Relaxed structures from a DFT study of an O vacancy near the interface of orthorhombic Hf0.5Zr0.5O2(100) on amorphous SiO2

They can include metastable forms and reference structures, such as a clean host or a free molecule. Learned potentials proposed many of the starting structures, and made any amorphous part.

A reaction's end (HHf25O173Si37Zr25, charge +1), relaxed in HSE06:
261
Lattice="11.3069 0 0 0.0483 11.343 0 0 0 25.8547" pbc="T T T"
O 9.691 7.977 0.019
O 11.202 10.251 0.06
O 6.746 1.061 0.184
O 2.884 5.995 0.156
O 4.959 7.644 0.231
O 9.313 1.882 0.287
O 0.346 6.774 0.324
O 7.271 8.841 0.258
O 4.902 4.128 0.414
O 2.454 10.915 0.379
Zr 9.118 4.116 0.949
Hf 1.097 4.964 0.941
Zr 2.417 1.825 0.952
Hf 3.56 9.278 1.036
Zr 11.293 8.585 1.202
Zr 4.648 5.838 1.292
Zr 6.833 10.682 1.28
Hf 10.462 0.596 1.438
Hf 5.918 2.777 1.365
Hf 8.228 7.391 1.401
O 4.244 1.614 1.795
O 10.912 3.712 1.85
O 8.79 10.743 1.76
O 6.588 6.205 1.878
O 1.86 8.46 1.891
O 7.689 3.325 2.434
O 2.019 3.402 2.449
O 5.316 10.093 2.406
O 0.927 1.089 2.467
O 8.887 5.608 2.595
O 9.904 7.927 2.565
O 3.206 5.588 2.656
O 4.157 7.917 2.655
O 11.028 10.226 2.7
O 6.48 1.02 2.756
O 0.709 6.155 2.944
O 5.295 4.044 3.01
O 7.487 8.695 2.961
O 3.012 10.755 3.05
O 9.794 1.629 3.111
Zr 4.59 0.51 3.611
Zr 0.258 2.847 3.611
Zr 7.058 5.114 3.646
Zr 2.419 7.329 3.606
Zr 9.265 9.692 3.718
Hf 7.954 1.811 4.018
Hf 3.427 4.081 4.009
Hf 10.307 6.299 4.014
Hf 5.648 8.593 3.951
Hf 1.253 10.884 3.986
O 3.521 1.997 4.482
O 10.351 4.244 4.531
O 5.842 6.541 4.485
O 1.26 8.799 4.513
O 8.118 11.104 4.545
O 0.515 1.286 5.04
O 5.075 10.344 5.027
O 7.306 3.557 5.053
O 2.765 5.822 5.121
O 9.58 8.094 5.057
O 1.686 3.555 5.234
O 8.479 5.823 5.229
O 3.955 8.086 5.261
O 10.718 10.38 5.287
O 6.207 1.289 5.354
O 4.694 4.276 5.713
O 0.193 6.537 5.722
O 6.979 8.825 5.665
O 2.477 11.099 5.727
O 9.185 2.031 5.766
Zr 2.308 1.805 6.278
Zr 9.119 4.081 6.288
Zr 4.584 6.355 6.268
Zr 0.083 8.628 6.265
Zr 6.864 10.874 6.274
Hf 10.373 0.632 6.611
Hf 5.848 2.888 6.636
Hf 1.377 5.143 6.649
Hf 8.129 7.426 6.582
Hf 3.653 9.683 6.6
O 6.433 6.243 7.125
O 1.929 8.572 7.137
O 4.132 1.763 7.196
O 10.951 4.012 7.187
O 8.671 10.879 7.215
O 0.821 1.151 7.614
O 9.895 7.962 7.64
O 7.612 3.444 7.694
O 3.161 5.671 7.693
O 5.401 10.253 7.651
O 11.028 10.227 7.842
O 2.001 3.409 7.935
O 8.773 5.69 7.854
O 4.286 7.997 7.862
O 6.509 1.169 7.991
O 0.773 6.279 8.347
O 7.528 8.603 8.307
O 9.768 1.819 8.45
O 5.265 3.967 8.429
O 3.066 10.836 8.377
Zr 0.191 2.904 8.94
Zr 6.937 5.229 8.902
Zr 2.519 7.446 8.869
Zr 9.224 9.741 8.89
Zr 4.712 0.647 8.956
Hf 10.224 6.416 9.161
Hf 1.217 10.833 9.155
Hf 7.893 1.932 9.263
Hf 3.435 4.058 9.337
Hf 5.713 8.74 9.272
O 5.739 6.648 9.683
O 1.236 8.778 9.656
O 10.303 4.337 9.861
O 8.369 0.043 10.014
O 3.538 1.987 10.001
O 0.582 1.222 10.131
O 9.628 8.148 10.209
O 5.193 10.502 10.248
O 2.754 5.841 10.255
O 7.437 3.659 10.421
O 8.413 6.004 10.407
O 10.735 10.344 10.377
O 3.919 8.228 10.533
O 6.225 1.49 10.642
O 1.617 3.555 10.619
O 7.109 9.063 10.895
O 4.726 4.344 11.024
O 11.316 6.543 11.013
O 2.276 10.879 11.113
H 9.257 2.262 11.19
Zr 4.473 6.438 11.437
Zr 0.148 8.639 11.44
Zr 2.174 1.573 11.517
Zr 9.05 4.394 11.523
Hf 10.049 0.402 11.651
Zr 6.756 11.033 11.695
Hf 1.259 5.272 11.849
Hf 8.234 7.623 11.808
Hf 5.913 3.081 12.126
O 6.405 6.452 12.141
O 1.843 8.255 12.273
Hf 3.365 9.532 12.307
O 10.847 4.005 12.516
O 0.259 1.524 12.6
O 8.471 11.335 12.596
O 3.027 5.84 12.823
O 9.884 8.235 12.862
O 10.95 10.37 12.937
O 3.456 1.028 12.968
O 8.795 5.88 12.996
O 6.065 1.317 13.15
O 5.174 10.444 13.067
O 7.481 3.881 13.202
O 4.625 7.793 13.161
O 1.885 3.31 13.268
Si 0.274 2.9 13.427
O 7.286 8.382 13.487
O 4.525 3.459 13.556
Si 6.121 7.316 13.553
Si 4.775 0.542 13.789
O 0.816 5.87 13.754
Si 10.335 9.308 14.02
Si 7.827 5.222 14.149
O 2.714 9.889 14.159
Si 2.288 6.152 14.313
Si 3.163 3.537 14.385
O 6.509 6.103 14.596
O 0.32 8.747 14.78
O 11.037 2.696 14.877
O 9.206 9.61 15.129
O 2.897 4.918 15.166
O 2.542 7.473 15.174
Si 1.883 8.958 15.169
O 4.742 0.686 15.41
O 2.861 2.377 15.469
O 8.695 5.02 15.481
O 0.352 0.305 15.984
Si 11.051 1.776 16.208
Si 4.09 1.846 16.375
O 5.051 3.158 16.534
O 9.524 7.367 16.45
O 9.498 1.589 16.598
Si 9.216 8.954 16.633
Si 9.408 5.785 16.738
O 1.787 9.569 16.679
O 10.796 5.019 17.058
Si 0.553 10.506 17.15
O 0.534 2.641 17.317
O 7.482 3.068 17.327
O 7.795 9.153 17.428
O 10.461 9.689 17.381
Si 6.025 3.582 17.756
O 3.655 1.409 17.874
Si 8.689 2.17 17.866
Si 11.074 3.816 18.126
O 6.084 5.157 18.148
O 8.616 5.578 18.108
O 0.862 11.328 18.508
O 8.09 0.935 18.695
O 9.724 3.102 18.702
Si 7.078 8.916 18.897
O 5.539 2.747 19.046
Si 7.321 5.811 19.008
O 5.465 9.059 19.182
Si 4.233 1.848 19.345
O 0.654 4.326 19.343
O 7.307 7.381 19.294
O 1.279 6.887 19.69
O 7.792 9.954 19.906
Si 8.454 0.053 19.993
Si 0.32 10.932 19.981
O 4.683 0.531 20.135
O 0.567 9.357 20.056
O 10.074 11.224 20.105
O 3.281 2.658 20.391
O 7.451 5.057 20.421
Si 1.158 5.427 20.377
O 3.089 8.706 20.41
Si 1.554 8.22 20.568
Si 4.692 8.788 20.605
O 2.624 5.087 20.927
O 0.994 0.408 21.151
O 5.071 4.344 21.231
O 7.994 0.871 21.281
Si 3.557 3.895 21.435
O 5.203 7.444 21.355
Si 4.681 0.159 21.714
Si 6.579 4.605 21.701
O 0.182 5.519 21.67
O 5.059 9.934 21.693
O 1.067 7.936 22.093
O 7.224 3.247 22.264
O 3.263 0.413 22.386
Si 7.238 1.653 22.433
O 5.746 1.05 22.537
Si 1.69 0.628 22.573
O 6.505 5.762 22.835
Si 0.454 6.621 22.83
Si 5.477 7.014 22.892
O 3.345 3.652 23.029
O 1.38 2.101 23.171
O 4.103 6.674 23.658
O 10.408 6.766 23.695
O 1.232 10.897 23.689
O 8.077 1.391 23.798
O 6.185 8.208 23.752
O 1.619 6.215 23.86
Si 2.492 2.831 24.135
Si 2.838 6.931 24.66
O 3.301 1.73 24.981
O 2.678 8.458 25.168
Si 7.932 1.898 25.294
Si 10.198 6.438 25.28
Si 5.894 8.669 25.251
Si 1.143 11.085 25.272
O 1.862 3.565 25.497
O 10.685 4.793 25.537
O 5.223 10.092 25.641
O 7.446 3.398 25.66
O 0.593 1.206 25.799
O 8.651 5.891 25.836

A reaction's end (HHf25O173Si37Zr25, charge +1), relaxed in HSE06:
261
Lattice="11.3069 0 0 0.0483 11.343 0 0 0 25.8547" pbc="T T T"
O 9.691 7.973 0.006
O 11.201 10.255 0.047
O 6.747 1.061 0.181
O 2.881 5.996 0.159
O 4.958 7.647 0.23
O 9.314 1.881 0.286
O 0.344 6.766 0.317
O 7.271 8.839 0.258
O 4.9 4.123 0.425
O 2.453 10.917 0.368
Zr 2.427 1.823 0.943
Zr 9.12 4.112 0.948
Hf 1.096 4.958 0.933
Hf 3.56 9.287 1.043
Zr 11.3 8.585 1.182
Zr 4.652 5.842 1.285
Zr 6.84 10.683 1.271
Hf 10.47 0.597 1.429
Hf 5.925 2.774 1.372
Hf 8.234 7.385 1.393
O 4.255 1.602 1.785
O 10.916 3.702 1.845
O 8.795 10.738 1.754
O 6.593 6.194 1.874
O 1.859 8.457 1.891
O 0.94 1.082 2.447
O 7.702 3.321 2.443
O 2.027 3.401 2.444
O 5.339 10.088 2.409
O 9.917 7.919 2.55
O 8.895 5.604 2.588
O 3.235 5.579 2.666
O 4.162 7.919 2.652
O 11.034 10.22 2.681
O 6.494 1.019 2.76
O 0.722 6.138 2.938
O 5.311 4.019 3.027
O 7.499 8.68 2.961
O 3.034 10.736 3.016
O 9.804 1.623 3.112
Zr 4.607 0.506 3.605
Zr 0.27 2.844 3.6
Zr 7.063 5.112 3.648
Zr 2.43 7.315 3.599
Zr 9.266 9.683 3.699
Hf 1.279 10.859 3.95
Hf 7.965 1.812 4.028
Hf 3.443 4.068 4.016
Hf 10.315 6.295 4.003
Hf 5.656 8.588 3.952
O 3.521 1.982 4.465
O 10.364 4.243 4.533
O 5.846 6.535 4.478
O 1.276 8.78 4.506
O 8.148 11.11 4.55
O 0.528 1.26 4.994
O 9.588 8.088 5.047
O 5.079 10.344 5.024
O 7.325 3.561 5.079
O 2.766 5.81 5.123
O 1.69 3.539 5.24
O 8.485 5.83 5.214
O 10.742 10.349 5.249
O 3.965 8.076 5.26
O 6.225 1.292 5.357
O 4.705 4.265 5.722
O 0.191 6.526 5.723
O 6.985 8.83 5.659
O 2.481 11.085 5.703
O 9.207 2.037 5.788
Zr 2.316 1.786 6.27
Zr 9.127 4.102 6.287
Zr 4.589 6.345 6.275
Zr 0.095 8.608 6.259
Zr 6.869 10.88 6.287
Hf 10.405 0.591 6.505
Hf 1.386 5.137 6.649
Hf 8.137 7.433 6.574
Hf 3.661 9.673 6.591
Hf 5.877 2.884 6.66
O 6.441 6.251 7.116
O 1.927 8.574 7.136
O 4.137 1.771 7.18
O 10.949 3.978 7.206
O 8.684 10.866 7.193
O 0.792 1.178 7.562
O 9.898 7.98 7.644
O 5.4 10.246 7.647
O 7.665 3.431 7.75
O 3.163 5.681 7.693
O 8.792 5.707 7.832
O 11.027 10.247 7.821
O 2.029 3.428 7.942
O 4.275 7.999 7.865
O 6.495 1.166 8
O 0.768 6.268 8.343
O 7.524 8.6 8.305
O 3.06 10.852 8.346
O 5.286 3.968 8.434
O 9.764 1.728 8.469
Zr 4.702 0.65 8.943
Zr 6.965 5.263 8.912
Zr 2.509 7.447 8.88
Zr 9.213 9.739 8.88
Zr 0.276 2.988 8.978
H 10.049 1.05 9.091
Hf 1.224 10.829 9.134
Hf 10.22 6.441 9.181
Hf 5.705 8.735 9.278
Hf 7.777 2.003 9.411
Hf 3.472 4.068 9.357
O 1.209 8.793 9.645
O 5.719 6.644 9.683
O 10.309 4.364 9.847
O 8.354 0.065 10.02
O 0.627 1.253 10.049
O 3.526 1.994 9.986
O 9.623 8.184 10.224
O 5.175 10.501 10.241
O 2.752 5.852 10.257
O 7.332 3.742 10.449
O 8.415 6.014 10.384
O 10.709 10.431 10.363
O 3.902 8.233 10.535
O 6.168 1.497 10.645
O 1.613 3.582 10.611
O 7.083 9.045 10.895
O 11.325 6.588 11.006
O 4.688 4.34 11.059
O 2.258 10.875 11.1
Zr 4.461 6.442 11.449
Zr 0.124 8.71 11.443
Zr 2.163 1.562 11.508
Zr 9.065 4.325 11.52
Hf 9.917 0.447 11.681
Zr 6.711 11.002 11.707
Hf 8.238 7.601 11.819
Hf 1.239 5.309 11.863
O 6.387 6.452 12.148
Hf 5.912 3.099 12.177
O 1.814 8.274 12.272
Hf 3.342 9.53 12.319
O 10.871 4.023 12.506
O 0.256 1.517 12.553
O 8.413 11.217 12.636
O 3.013 5.858 12.839
O 9.887 8.231 12.868
O 10.931 10.383 12.941
O 3.439 1.016 12.964
O 8.772 5.863 12.993
O 5.153 10.438 13.08
O 6.047 1.308 13.151
O 4.614 7.807 13.162
O 1.881 3.3 13.267
O 7.438 3.884 13.269
Si 0.268 2.883 13.396
O 7.278 8.387 13.477
O 4.511 3.456 13.589
Si 6.11 7.326 13.556
Si 4.756 0.542 13.795
O 0.801 5.893 13.765
Si 10.324 9.317 14.023
Si 7.811 5.234 14.166
O 2.702 9.891 14.172
Si 2.273 6.16 14.329
Si 3.139 3.535 14.398
O 6.497 6.13 14.614
O 11.016 2.671 14.84
O 0.307 8.758 14.794
O 9.192 9.612 15.133
O 2.868 4.916 15.177
O 2.531 7.479 15.191
Si 1.868 8.964 15.184
O 4.726 0.688 15.415
O 2.845 2.376 15.485
O 8.681 5.038 15.499
O 0.344 0.305 15.977
Si 11.041 1.777 16.188
Si 4.08 1.848 16.384
O 5.044 3.158 16.545
O 9.519 7.379 16.469
O 9.491 1.593 16.587
Si 9.204 8.964 16.638
Si 9.404 5.796 16.75
O 1.773 9.575 16.695
O 10.795 5.031 17.058
Si 0.536 10.515 17.152
O 0.529 2.653 17.284
O 7.48 3.066 17.335
O 7.78 9.16 17.43
O 10.443 9.704 17.389
Si 6.024 3.58 17.764
O 3.651 1.405 17.884
Si 8.692 2.169 17.862
Si 11.076 3.819 18.113
O 8.621 5.58 18.126
O 6.086 5.154 18.158
O 0.789 0.005 18.506
O 8.105 0.929 18.693
O 9.731 3.1 18.694
Si 7.069 8.919 18.899
Si 7.321 5.812 19.017
O 5.54 2.743 19.054
O 5.457 9.062 19.186
O 0.663 4.32 19.331
O 7.299 7.384 19.296
Si 4.234 1.845 19.352
O 1.275 6.885 19.683
O 7.785 9.956 19.91
Si 8.453 0.051 19.997
O 0.575 9.362 20.041
Si 0.315 10.935 19.98
O 4.688 0.529 20.141
O 10.07 11.213 20.135
O 3.281 2.655 20.397
O 7.453 5.064 20.434
Si 1.161 5.423 20.366
O 3.087 8.7 20.417
Si 1.549 8.219 20.561
Si 4.689 8.786 20.61
O 2.628 5.09 20.917
O 1.002 0.412 21.142
O 5.072 4.347 21.231
O 7.984 0.879 21.276
Si 3.558 3.899 21.431
O 5.203 7.442 21.358
Si 4.683 0.157 21.72
Si 6.577 4.608 21.707
O 0.187 5.51 21.663
O 5.055 9.931 21.7
O 1.053 7.936 22.083
O 7.219 3.25 22.273
O 3.264 0.415 22.39
Si 7.235 1.655 22.435
O 5.746 1.046 22.547
Si 1.691 0.631 22.566
O 6.499 5.761 22.846
Si 0.452 6.616 22.821
Si 5.474 7.016 22.895
O 3.344 3.662 23.027
O 1.381 2.104 23.165
O 4.1 6.681 23.663
O 10.404 6.753 23.686
O 1.23 10.899 23.678
O 8.081 1.393 23.797
O 6.185 8.211 23.753
O 1.617 6.22 23.856
Si 2.494 2.832 24.127
Si 2.832 6.936 24.663
O 3.305 1.731 24.971
O 2.669 8.46 25.176
Si 7.934 1.899 25.292
Si 10.197 6.431 25.271
Si 5.894 8.671 25.251
Si 1.143 11.089 25.26
O 1.866 3.564 25.491
O 10.685 4.785 25.532
O 5.223 10.094 25.643
O 7.446 3.397 25.665
O 0.595 1.21 25.788
O 8.652 5.885 25.83
